Relaxed crystal structures

MgTa2N3 (P63/mcm), relaxed in r2SCANh:
{"group": "P6_3/mcm", "cell": {"a": 5.196, "c": 10.428}, "sites": [["Mg", "4d", "1/3", "2/3", 0], ["Ta", "2b", 0, 0, 0], ["Ta", "6g", 0.3359, 0, 0.25], ["N", "12k", 0.3283, 0, 0.6195]]}
